Relaxed structures from a DFT study of these cases:
- a Si dangling bond (backed by three O) with added F near the interface of SiO2 on Si(001) (model 3)
- a Si dangling bond (backed by three O) near the interface of SiO2 on Si(001) (model 3)

They can include metastable forms and reference structures, such as a clean host or a free molecule. Learned potentials proposed many of the starting structures, and made any amorphous part.

A periodic cell (FH6O69Si133, net moment 1 μB), relaxed in r2SCAN:
209
Lattice="10.8886 0 0 0 10.8886 0 0.5359 0.1607 30.0152" pbc="T T T"
O 2.799 8.169 0.157
O 8.337 2.676 0.262
Si 1.636 7.061 0.54
Si 4.388 4.101 0.607
Si 3.92 9.293 0.606
Si 1.27 1.238 0.686
Si 9.122 9.057 0.744
Si 7.254 1.543 0.755
Si 9.457 3.751 0.824
Si 7.435 7.345 0.757
Si 2.805 5.394 1.848
Si 5.569 8.186 1.941
Si 2.821 0.011 1.968
Si 5.665 2.752 2.047
Si 8.313 5.491 1.961
Si 0.085 8.171 1.963
Si 8.299 10.819 2.106
Si 0.053 2.578 2.181
Si 4.224 1.365 3.318
Si 1.484 4.065 3.315
Si 4.206 6.746 3.25
Si 1.449 9.539 3.33
Si 6.974 4.142 3.385
Si 9.705 6.763 3.369
Si 6.831 9.545 3.405
Si 9.628 1.244 3.515
Si 2.849 8.138 4.645
Si 2.856 2.723 4.695
Si 0.159 5.414 4.738
Si 5.553 5.458 4.721
Si 8.277 8.149 4.694
Si 5.529 0.028 4.769
Si 8.288 2.724 4.765
Si 0.143 10.819 4.821
Si 1.5 1.359 6.086
Si 6.913 1.379 6.11
Si 4.209 4.083 6.072
Si 9.678 4.064 6.099
Si 1.514 6.798 6.065
Si 6.925 6.809 6.081
Si 4.172 9.507 6.064
Si 9.626 9.478 6.112
Si 8.298 5.433 7.437
Si 0.132 8.132 7.446
Si 5.559 8.177 7.444
Si 2.839 10.876 7.449
Si 0.139 2.705 7.471
Si 5.564 2.742 7.462
Si 2.862 5.448 7.455
Si 8.285 10.889 7.461
Si 4.199 1.369 8.787
Si 9.652 1.354 8.833
Si 1.506 4.073 8.809
Si 6.944 4.089 8.817
Si 4.219 6.813 8.826
Si 9.666 6.778 8.8
Si 1.472 9.517 8.805
Si 6.91 9.542 8.813
Si 8.29 8.15 10.13
Si 2.874 2.725 10.18
Si 8.291 2.729 10.202
Si 11.029 5.421 10.166
Si 5.598 5.454 10.184
Si 2.843 8.182 10.184
Si 5.547 10.93 10.164
Si 11.018 10.874 10.186
Si 1.519 1.352 11.524
Si 4.248 4.089 11.545
Si 1.503 6.773 11.525
Si 6.964 6.816 11.541
Si 9.625 9.497 11.5
Si 4.192 9.588 11.53
Si 6.875 1.4 11.554
Si 9.678 4.088 11.553
Si 10.967 8.097 12.84
Si 5.586 8.229 12.827
Si 8.213 10.844 12.819
Si 11.064 2.71 12.869
Si 2.917 5.458 12.902
Si 8.327 5.458 12.93
Si 5.566 2.78 13.001
Si 2.856 10.929 12.96
Si 9.597 1.319 14.071
Si 1.442 9.44 14.141
Si 1.571 4.06 14.23
Si 4.29 6.901 14.218
Si 9.666 6.806 14.335
Si 6.89 9.531 14.273
Si 4.207 1.414 14.395
Si 6.971 4.172 14.356
Si 10.891 10.764 15.39
Si 8.386 2.688 15.536
Si 2.834 8.19 15.54
Si 11.115 5.41 15.58
Si 5.782 5.784 15.67
Si 8.271 8.203 15.659
Si 5.588 10.912 15.698
Si 3.053 2.985 15.77
O 1.067 0.92 16.074
Si 10.114 3.682 16.773
Si 7.279 1.167 16.94
Si 4.234 4.641 16.872
Si 1.803 6.569 16.893
Si 4.018 9.64 16.926
Si 9.419 9.772 16.916
Si 0.811 2.036 17.226
O 2.334 2.622 17.254
Si 6.933 7.149 17.29
O 3.025 5.615 17.427
O 8.358 10.918 17.437
H 3.091 10.581 17.617
O 5.046 4.019 18.132
H 9.717 4.068 18.138
O 6.781 2.019 18.234
O 1.073 7.208 18.191
O 10.009 9.007 18.234
Si 5.411 8.567 18.431
O 11.123 1.243 18.507
Si 6.339 3.431 18.897
O 7.584 4.479 18.909
O 9.571 6.471 19.004
Si 10.641 7.699 18.973
Si 7.998 6.042 19.188
O 6.034 9.856 19.257
O 4.828 7.542 19.578
Si 10.898 1.304 20.112
O 5.858 3.159 20.39
O 11.13 8.177 20.431
O 9.326 1.239 20.536
O 0.648 2.699 20.578
O 4.684 0.832 20.711
Si 5.684 10.455 20.738
O 0.727 10.856 20.691
O 7.708 6.316 20.766
O 3.231 3.005 20.855
Si 4.677 2.387 21.181
Si 4.598 7.716 21.188
O 1.601 5.034 21.353
Si 11.001 9.506 21.355
O 7.064 10.939 21.403
Si 1.785 3.411 21.478
O 3.066 7.317 21.496
O 4.94 9.262 21.552
O 9.404 9.729 21.56
Si 8.635 0.262 21.653
O 5.552 6.76 22.061
Si 7.026 6.12 22.246
Si 2.313 6.134 22.31
O 5.058 2.594 22.728
O 6.92 4.556 22.656
O 0.906 9.282 22.732
O 1.552 2.84 22.964
O 8.855 0.869 23.122
O 3.433 5.296 23.119
O 1.281 6.772 23.37
O 7.79 6.918 23.419
Si 6.126 3.478 23.586
H 1.959 3.247 23.738
Si 0.683 8.181 23.899
O 9.998 8.051 24.116
O 7.093 2.404 24.263
Si 8.084 1.174 24.511
O 5.257 4.296 24.676
Si 3.87 5.101 24.655
Si 8.716 7.286 24.716
O 7.195 10.759 24.933
O 1.405 8.659 25.246
O 2.668 4.199 25.277
O 4.025 6.539 25.361
O 9.225 1.519 25.599
O 9.186 6.027 25.561
O 7.971 8.351 25.701
O 5.441 8.79 25.72
Si 6.888 9.517 25.926
H 2.826 10.632 25.939
F 7.76 4.218 25.956
O 0.794 2.545 26.135
Si 4.54 7.635 26.435
Si 2.159 9.43 26.447
Si 2 3.522 26.586
Si 10.177 2.214 26.703
Si 8.858 5.063 26.886
O 3.254 8.393 27.067
O 3.146 2.628 27.302
O 9.628 3.604 27.27
O 6.907 10.15 27.434
O 5.322 4.165 27.458
O 1.567 4.714 27.573
O 5.367 6.838 27.581
O 1.1 9.866 27.598
O 5.386 1.449 27.756
O 10.066 5.964 27.821
O 10.362 1.095 27.884
O 7.64 5.51 27.946
Si 4.581 2.833 27.996
Si 6.06 5.467 28.116
Si 6.143 0.215 28.479
Si 11.392 5.477 28.528
Si 11.019 10.691 28.58
O 1.381 6.681 29.245
O 9.897 9.68 29.196
H 7.688 7.302 29.34
O 5.077 10.19 29.307
O 7.211 0.88 29.5
O 4.389 3.097 29.6
H 2.325 2.314 29.683
O 11.038 4.432 29.733
O 5.748 5.363 29.737
O 0.931 0.255 29.924

A periodic cell (FH6O69Si133, net moment 1 μB), relaxed in r2SCAN:
209
Lattice="10.8886 0 0 0 10.8886 0 0.5359 0.1607 30.0152" pbc="T T T"
O 2.845 8.215 0.152
O 8.322 2.723 0.274
Si 1.29 1.33 0.633
Si 4.476 4.114 0.591
Si 1.685 7.118 0.554
Si 3.963 9.349 0.584
Si 7.479 7.42 0.743
Si 9.174 9.148 0.684
Si 7.287 1.55 0.773
Si 9.423 3.814 0.826
Si 2.864 5.424 1.814
Si 2.83 0.07 1.924
Si 0.11 8.229 1.939
Si 5.604 8.243 1.93
Si 8.311 5.552 1.977
Si 0.076 2.653 2.143
Si 5.698 2.769 2.063
Si 8.353 10.854 2.12
Si 4.242 6.787 3.232
Si 4.23 1.395 3.308
Si 1.515 4.116 3.291
Si 1.476 9.591 3.306
Si 6.987 4.181 3.395
Si 9.728 6.819 3.356
Si 6.866 9.587 3.403
Si 9.671 1.308 3.501
Si 2.867 8.175 4.622
Si 2.865 2.758 4.683
Si 0.181 5.457 4.718
Si 5.562 5.493 4.723
Si 8.295 8.184 4.695
Si 5.541 0.06 4.757
Si 8.311 2.761 4.762
Si 0.169 10.863 4.807
Si 1.517 1.393 6.083
Si 6.925 1.411 6.1
Si 4.214 4.114 6.067
Si 9.699 4.102 6.09
Si 1.53 6.837 6.051
Si 6.94 6.839 6.079
Si 4.187 9.534 6.053
Si 9.644 9.52 6.101
Si 2.864 5.475 7.448
Si 8.307 5.457 7.433
Si 0.14 8.161 7.436
Si 5.564 8.199 7.44
Si 2.849 10.898 7.443
Si 0.146 2.731 7.466
Si 5.568 2.766 7.454
Si 8.29 10.915 7.453
Si 4.204 1.39 8.783
Si 9.653 1.377 8.828
Si 1.508 4.097 8.806
Si 6.947 4.109 8.811
Si 4.221 6.833 8.822
Si 9.671 6.803 8.794
Si 1.476 9.539 8.8
Si 6.913 9.563 8.808
Si 8.285 8.164 10.126
Si 5.544 0.054 10.162
Si 2.869 2.738 10.176
Si 8.284 2.741 10.2
Si 11.022 5.436 10.164
Si 5.592 5.465 10.18
Si 2.837 8.194 10.182
Si 11.013 10.887 10.182
Si 1.508 1.364 11.522
Si 4.24 4.098 11.543
Si 1.493 6.783 11.524
Si 6.955 6.825 11.538
Si 9.617 9.507 11.499
Si 4.183 9.598 11.527
Si 6.87 1.407 11.555
Si 9.668 4.098 11.551
Si 10.948 8.096 12.843
Si 5.568 8.229 12.824
Si 8.204 10.848 12.824
Si 11.042 2.711 12.873
Si 2.896 5.455 12.902
Si 8.31 5.459 12.931
Si 5.551 2.779 12.999
Si 2.838 10.932 12.957
Si 9.581 1.319 14.089
Si 1.416 9.445 14.14
Si 1.545 4.058 14.235
Si 4.265 6.899 14.212
Si 9.646 6.799 14.342
Si 6.874 9.528 14.268
Si 4.186 1.414 14.394
Si 6.955 4.163 14.356
Si 10.862 10.75 15.411
Si 2.799 8.182 15.532
Si 8.356 2.678 15.558
Si 11.082 5.39 15.598
Si 5.745 5.762 15.657
Si 8.236 8.187 15.661
Si 5.563 10.902 15.69
Si 3.016 2.971 15.774
O 1.036 0.882 16.129
Si 10.091 3.651 16.802
Si 4.192 4.63 16.866
Si 1.766 6.567 16.897
Si 3.99 9.629 16.908
Si 9.378 9.749 16.928
Si 7.238 1.149 16.954
Si 0.792 2.004 17.278
O 2.309 2.607 17.264
Si 6.89 7.114 17.272
O 2.991 5.613 17.421
O 8.325 10.905 17.446
H 3.076 10.566 17.617
O 4.988 3.998 18.128
H 9.685 4.042 18.162
O 1.041 7.208 18.199
O 6.707 1.977 18.25
O 9.961 8.982 18.25
Si 5.353 8.517 18.408
O 11.143 1.22 18.581
Si 6.257 3.388 18.913
O 7.515 4.425 18.914
O 9.529 6.418 18.941
Si 10.587 7.659 18.971
Si 7.958 5.987 19.147
O 5.974 9.784 19.262
O 4.722 7.482 19.517
Si 10.858 1.205 20.18
O 5.739 3.123 20.396
O 9.271 1.113 20.54
O 11.021 8.089 20.46
O 0.585 2.574 20.737
O 7.696 6.279 20.725
O 0.662 10.736 20.748
O 4.653 0.752 20.756
Si 5.621 10.353 20.754
O 3.172 2.854 21.113
Si 4.509 7.611 21.134
Si 4.663 2.291 21.276
Si 10.918 9.396 21.418
O 7.007 10.807 21.419
O 1.531 4.888 21.489
O 2.992 7.176 21.464
O 4.851 9.151 21.531
Si 8.563 0.183 21.688
Si 1.709 3.268 21.676
O 9.337 9.647 21.672
O 5.492 6.639 21.953
Si 6.979 6.059 22.178
Si 2.309 6.007 22.365
O 6.945 4.503 22.636
O 5.213 2.449 22.783
O 0.804 9.132 22.797
O 8.732 0.877 23.121
O 3.487 5.218 23.132
O 1.578 2.76 23.189
O 7.692 6.926 23.339
O 1.35 6.669 23.473
Si 6.191 3.439 23.622
H 0.763 2.86 23.715
Si 0.658 8.034 23.979
O 9.999 7.731 24.223
O 7.193 2.506 24.462
Si 8.024 1.117 24.56
O 5.32 4.291 24.684
Si 3.923 5.094 24.674
Si 8.57 7.183 24.676
F 10.198 2.965 24.751
O 7.025 10.733 24.853
O 4.138 6.569 25.298
O 1.323 8.591 25.321
O 2.751 4.323 25.442
O 8.723 5.786 25.485
O 7.921 8.323 25.632
O 9.083 1.148 25.758
O 5.399 8.827 25.796
Si 6.862 9.518 25.905
H 2.876 10.513 25.879
Si 10.172 2.278 26.338
O 0.94 2.543 26.348
Si 4.543 7.619 26.451
Si 2.145 9.386 26.466
Si 2.142 3.507 26.68
Si 9.054 5.157 26.942
O 9.386 3.589 27.01
O 3.215 8.303 27.089
O 3.331 2.591 27.287
O 5.509 4.134 27.433
O 7.009 10.117 27.421
O 10.334 5.996 27.555
O 5.425 6.81 27.567
O 1.125 9.941 27.594
O 5.568 1.446 27.731
O 10.372 1.239 27.763
O 1.77 4.647 27.785
O 7.743 5.462 27.867
Si 4.749 2.811 27.977
Si 6.155 5.465 28.103
Si 6.258 0.188 28.467
Si 0.645 5.509 28.525
Si 11.004 10.862 28.477
O 9.916 9.812 29.155
O 1.409 6.75 29.257
H 7.715 7.341 29.333
O 5.138 10.194 29.266
O 7.282 0.824 29.547
O 4.533 3.096 29.576
H 2.407 2.44 29.695
O 10.859 4.574 29.655
O 5.873 5.361 29.723
O 0.928 0.403 29.845

A periodic cell (FH6O69Si133, charge -1), relaxed in r2SCAN:
209
Lattice="10.8886 0 0 0 10.8886 0 0.5359 0.1607 30.0152" pbc="T T T"
O 8.334 2.717 0.233
O 2.823 8.225 0.162
Si 1.302 1.312 0.643
Si 4.488 4.129 0.588
Si 1.65 7.153 0.614
Si 3.952 9.34 0.617
Si 7.282 1.562 0.766
Si 9.442 3.804 0.797
Si 7.482 7.414 0.777
Si 9.178 9.128 0.753
Si 2.859 5.432 1.787
Si 2.83 0.063 1.942
Si 5.597 8.238 1.94
Si 5.701 2.777 2.049
Si 8.336 5.538 1.96
Si 0.114 8.246 2.006
Si 0.069 2.643 2.127
Si 8.336 10.868 2.108
Si 4.233 6.782 3.24
Si 4.235 1.404 3.311
Si 1.518 4.111 3.276
Si 6.998 4.183 3.392
Si 9.725 6.808 3.377
Si 1.479 9.61 3.357
Si 6.86 9.592 3.407
Si 9.666 1.306 3.506
Si 2.869 8.175 4.627
Si 2.866 2.763 4.672
Si 0.187 5.446 4.715
Si 5.565 5.489 4.709
Si 8.289 8.186 4.689
Si 5.539 0.063 4.755
Si 8.313 2.763 4.75
Si 0.161 10.883 4.82
Si 1.518 1.408 6.092
Si 6.926 1.416 6.098
Si 4.215 4.116 6.064
Si 9.699 4.099 6.09
Si 1.53 6.835 6.053
Si 6.934 6.842 6.077
Si 4.187 9.537 6.058
Si 9.639 9.521 6.103
Si 5.567 2.768 7.444
Si 2.866 5.477 7.439
Si 8.306 5.461 7.42
Si 0.135 8.163 7.427
Si 5.564 8.203 7.435
Si 2.847 10.904 7.436
Si 8.288 10.918 7.445
Si 0.145 2.739 7.466
Si 4.205 1.393 8.781
Si 9.651 1.379 8.825
Si 1.508 4.105 8.806
Si 6.946 4.113 8.804
Si 4.219 6.838 8.819
Si 9.668 6.806 8.789
Si 1.473 9.543 8.793
Si 6.912 9.569 8.806
Si 8.284 8.169 10.119
Si 5.544 0.058 10.155
Si 2.869 2.744 10.166
Si 8.282 2.746 10.189
Si 11.02 5.443 10.156
Si 5.592 5.469 10.169
Si 2.834 8.2 10.171
Si 11.012 10.891 10.173
Si 1.508 1.37 11.514
Si 4.239 4.104 11.536
Si 9.666 4.103 11.542
Si 1.49 6.791 11.521
Si 6.952 6.83 11.53
Si 9.618 9.512 11.493
Si 4.181 9.604 11.52
Si 6.871 1.411 11.551
Si 10.948 8.106 12.837
Si 5.563 8.233 12.813
Si 8.209 10.855 12.816
Si 11.044 2.72 12.859
Si 2.895 5.463 12.892
Si 8.307 5.464 12.919
Si 2.836 10.937 12.948
Si 5.546 2.784 12.989
Si 9.591 1.326 14.082
Si 1.416 9.455 14.14
Si 1.545 4.064 14.227
Si 4.258 6.909 14.207
Si 6.951 4.169 14.343
Si 9.643 6.805 14.331
Si 6.873 9.531 14.254
Si 4.18 1.421 14.388
Si 10.86 10.753 15.409
Si 8.358 2.688 15.538
Si 2.796 8.191 15.536
Si 11.084 5.402 15.585
Si 5.735 5.763 15.645
Si 8.227 8.186 15.65
Si 5.564 10.908 15.672
Si 3.004 2.973 15.773
O 1.022 0.859 16.181
Si 10.089 3.665 16.783
Si 7.245 1.151 16.923
Si 4.184 4.634 16.857
Si 1.761 6.574 16.9
Si 3.996 9.644 16.904
Si 9.37 9.745 16.911
Si 0.774 2.018 17.288
O 2.294 2.615 17.266
Si 6.877 7.117 17.259
O 2.987 5.618 17.424
O 8.326 10.91 17.432
H 3.087 10.586 17.615
O 4.993 4.005 18.117
H 9.697 4.069 18.144
O 6.714 1.983 18.219
O 1.027 7.198 18.211
O 9.961 8.99 18.24
Si 5.357 8.526 18.398
O 11.105 1.288 18.618
Si 6.282 3.401 18.871
O 7.54 4.434 18.858
O 9.508 6.441 18.971
Si 10.576 7.672 18.975
Si 7.937 6 19.138
O 6.017 9.771 19.259
O 4.707 7.506 19.514
Si 10.825 1.23 20.214
O 5.808 3.147 20.371
O 11.003 8.11 20.465
O 4.662 0.792 20.639
O 9.246 1.143 20.61
O 7.625 6.247 20.717
Si 5.615 10.383 20.721
O 0.635 10.75 20.743
O 0.562 2.576 20.815
O 3.195 2.93 20.883
Si 4.471 7.668 21.124
Si 4.659 2.327 21.164
O 2.959 7.203 21.446
Si 10.899 9.414 21.426
O 6.979 10.824 21.443
O 1.529 4.89 21.471
O 4.776 9.223 21.491
Si 1.784 3.277 21.61
Si 8.534 0.194 21.746
O 9.319 9.663 21.693
O 5.467 6.752 21.984
Si 6.926 6.101 22.189
Si 2.279 6.031 22.343
O 5.1 2.467 22.701
O 6.793 4.567 22.688
O 0.807 9.165 22.797
O 1.887 2.724 23.109
O 3.45 5.259 23.131
O 8.687 0.844 23.2
O 7.725 6.952 23.305
O 1.283 6.68 23.424
Si 6.046 3.434 23.6
H 1.136 2.555 23.698
Si 0.662 8.063 23.976
O 9.999 7.819 24.252
O 7.088 2.506 24.372
Si 7.901 1.128 24.605
O 5.133 4.156 24.715
Si 3.811 5.072 24.688
Si 8.569 7.235 24.663
F 10.83 2.019 24.871
O 6.896 10.742 24.856
O 4.163 6.519 25.308
O 1.401 8.566 25.3
O 2.558 4.42 25.447
O 8.737 5.841 25.461
O 7.891 8.365 25.603
O 5.364 8.791 25.808
O 8.839 1.262 25.867
Si 6.803 9.524 25.913
H 2.925 10.444 26.011
Si 10.199 2.153 26.405
Si 4.576 7.544 26.474
Si 2.193 9.281 26.521
O 9.295 3.545 26.705
O 0.77 2.942 26.848
Si 2.132 3.706 26.835
Si 9.104 5.121 26.872
O 3.235 8.175 27.133
O 3.353 2.718 27.234
O 5.636 4.089 27.434
O 6.966 10.107 27.427
O 10.439 5.882 27.467
O 5.519 6.758 27.547
O 10.445 0.999 27.615
O 5.49 1.409 27.724
O 1.16 9.748 27.668
O 2.041 4.907 27.946
O 7.848 5.437 27.874
Si 4.767 2.828 27.964
Si 6.255 5.425 28.113
Si 6.226 0.187 28.48
Si 11.053 10.72 28.499
Si 0.697 5.55 28.566
O 9.934 9.75 29.204
O 5.13 10.186 29.296
O 1.238 6.856 29.372
H 7.739 7.365 29.355
O 7.267 0.858 29.518
O 4.538 3.125 29.554
O 10.888 4.516 29.596
H 2.442 2.419 29.714
O 5.942 5.341 29.723
O 0.956 0.397 29.811

A periodic cell (FH6O69Si133, charge -1), relaxed in r2SCAN:
209
Lattice="10.8886 0 0 0 10.8886 0 0.5359 0.1607 30.0152" pbc="T T T"
O 2.829 8.221 0.168
O 8.358 2.711 0.264
Si 4.448 4.16 0.579
Si 1.675 7.121 0.599
Si 3.953 9.337 0.631
Si 1.297 1.279 0.698
Si 7.271 1.583 0.763
Si 9.462 3.798 0.822
Si 7.464 7.37 0.76
Si 9.155 9.082 0.757
Si 2.858 5.436 1.827
Si 5.6 8.222 1.938
Si 2.845 0.05 1.974
Si 5.688 2.799 2.03
Si 8.338 5.526 1.97
Si 0.111 8.212 1.983
Si 8.319 10.854 2.084
Si 0.072 2.633 2.163
Si 4.249 1.41 3.316
Si 1.522 4.104 3.302
Si 4.238 6.783 3.259
Si 6.994 4.175 3.394
Si 9.73 6.795 3.382
Si 1.472 9.583 3.352
Si 6.863 9.58 3.403
Si 9.653 1.28 3.505
Si 2.87 8.17 4.638
Si 2.877 2.757 4.686
Si 8.31 2.75 4.749
Si 0.188 5.44 4.73
Si 5.574 5.486 4.719
Si 8.297 8.181 4.691
Si 5.55 0.059 4.755
Si 0.159 10.864 4.817
Si 1.52 1.395 6.088
Si 6.932 1.409 6.106
Si 4.225 4.113 6.076
Si 9.698 4.088 6.093
Si 1.535 6.829 6.065
Si 6.944 6.84 6.082
Si 4.191 9.539 6.06
Si 9.645 9.512 6.112
Si 2.876 5.474 7.449
Si 8.314 5.457 7.425
Si 0.144 8.16 7.437
Si 5.572 8.204 7.436
Si 2.853 10.903 7.439
Si 0.153 2.732 7.465
Si 5.578 2.765 7.453
Si 8.298 10.915 7.453
Si 4.212 1.392 8.785
Si 9.663 1.377 8.831
Si 1.516 4.099 8.809
Si 6.956 4.113 8.811
Si 4.231 6.839 8.824
Si 9.678 6.801 8.795
Si 1.484 9.542 8.801
Si 6.921 9.567 8.81
Si 8.295 8.169 10.121
Si 5.554 0.06 10.158
Si 2.881 2.745 10.172
Si 8.299 2.75 10.194
Si 11.033 5.441 10.161
Si 5.605 5.474 10.176
Si 2.848 8.202 10.178
Si 11.026 10.892 10.181
Si 1.522 1.374 11.522
Si 6.884 1.418 11.549
Si 4.252 4.109 11.54
Si 1.505 6.79 11.522
Si 6.968 6.833 11.538
Si 9.629 9.511 11.496
Si 4.196 9.607 11.527
Si 9.682 4.106 11.553
Si 10.96 8.102 12.838
Si 5.583 8.241 12.821
Si 8.221 10.863 12.812
Si 11.063 2.727 12.871
Si 2.909 5.467 12.898
Si 8.327 5.472 12.929
Si 5.57 2.796 12.99
Si 2.854 10.944 12.954
Si 9.601 1.331 14.079
Si 1.428 9.454 14.133
Si 1.563 4.074 14.243
Si 4.279 6.911 14.209
Si 9.665 6.808 14.346
Si 6.894 9.547 14.259
Si 4.205 1.436 14.385
Si 6.973 4.179 14.355
Si 10.883 10.767 15.399
Si 8.386 2.696 15.546
Si 2.81 8.194 15.525
Si 11.101 5.404 15.614
Si 5.761 5.78 15.657
Si 8.263 8.216 15.653
Si 5.588 10.93 15.674
Si 3.044 2.989 15.774
O 1.067 0.898 16.111
Si 10.12 3.651 16.813
Si 7.267 1.174 16.937
Si 4.213 4.651 16.876
Si 1.786 6.588 16.911
Si 3.998 9.666 16.875
Si 9.405 9.777 16.925
Si 0.828 2.002 17.275
O 2.342 2.612 17.268
Si 6.901 7.16 17.256
O 3.01 5.631 17.437
O 8.348 10.93 17.447
H 3.089 10.601 17.594
O 5.011 4.028 18.148
O 6.749 2.022 18.231
H 9.712 4.035 18.176
O 1.072 7.239 18.221
O 9.993 9.021 18.256
Si 5.361 8.572 18.372
O 11.211 1.186 18.578
Si 6.313 3.436 18.891
O 7.557 4.487 18.882
O 9.551 6.46 18.937
Si 10.612 7.698 18.979
Si 7.973 6.054 19.127
O 5.985 9.844 19.224
O 4.711 7.558 19.492
Si 10.938 1.205 20.176
O 5.864 3.171 20.398
O 9.347 1.16 20.533
O 11.021 8.117 20.482
O 4.694 0.832 20.738
O 0.714 2.569 20.69
O 7.689 6.364 20.7
Si 5.649 10.422 20.712
O 0.706 10.739 20.795
O 3.287 2.979 21.052
Si 4.507 7.699 21.104
Si 4.754 2.369 21.256
O 1.59 4.952 21.407
O 7.043 10.87 21.361
O 2.992 7.271 21.454
O 4.865 9.236 21.5
Si 10.925 9.411 21.459
Si 1.802 3.34 21.601
Si 8.592 0.247 21.663
O 9.347 9.704 21.689
O 5.476 6.72 21.923
Si 6.979 6.192 22.164
Si 2.328 6.07 22.321
O 6.947 4.646 22.651
O 5.293 2.517 22.772
O 0.755 9.123 22.863
O 8.714 0.972 23.084
O 1.542 2.814 23.096
O 3.493 5.263 23.1
O 7.663 7.112 23.294
O 1.36 6.671 23.444
Si 6.222 3.556 23.62
H 1.859 3.302 23.867
Si 0.633 7.988 24.022
O 10.001 7.614 24.276
O 7.298 2.695 24.449
Si 8.081 1.283 24.537
O 5.281 4.324 24.68
Si 3.886 5.122 24.659
Si 8.486 7.298 24.695
O 7.035 10.984 24.944
O 2.667 4.255 25.295
O 4.07 6.576 25.323
O 1.325 8.525 25.363
O 8.018 8.63 25.509
O 9.321 1.415 25.554
F 10.373 4.962 25.649
O 8.279 6.012 25.614
O 5.456 8.84 25.71
H 2.816 10.513 25.83
Si 6.852 9.666 25.886
O 0.762 2.627 26.254
Si 4.609 7.638 26.428
Si 2.165 9.362 26.466
Si 1.989 3.603 26.623
Si 10.131 2.218 26.713
Si 9.139 5.157 26.796
O 3.303 8.359 27.08
O 9.278 3.499 27.171
O 3.146 2.688 27.298
O 5.366 4.163 27.405
O 6.917 10.219 27.417
O 5.515 6.82 27.495
O 1.636 4.808 27.628
O 1.164 9.912 27.618
O 5.359 1.467 27.754
O 7.751 5.285 27.844
O 10.144 6.089 27.786
O 10.344 1.103 27.897
Si 4.587 2.872 27.986
Si 6.193 5.428 28.052
Si 6.151 0.262 28.489
Si 0.56 5.577 28.556
Si 11.046 10.717 28.592
O 9.947 9.679 29.197
O 1.39 6.77 29.297
H 7.736 7.29 29.34
O 5.111 10.214 29.316
O 7.221 0.942 29.489
O 4.409 3.162 29.581
H 2.364 2.342 29.689
O 10.981 4.492 29.671
O 5.841 5.372 29.672
O 0.946 0.305 29.929
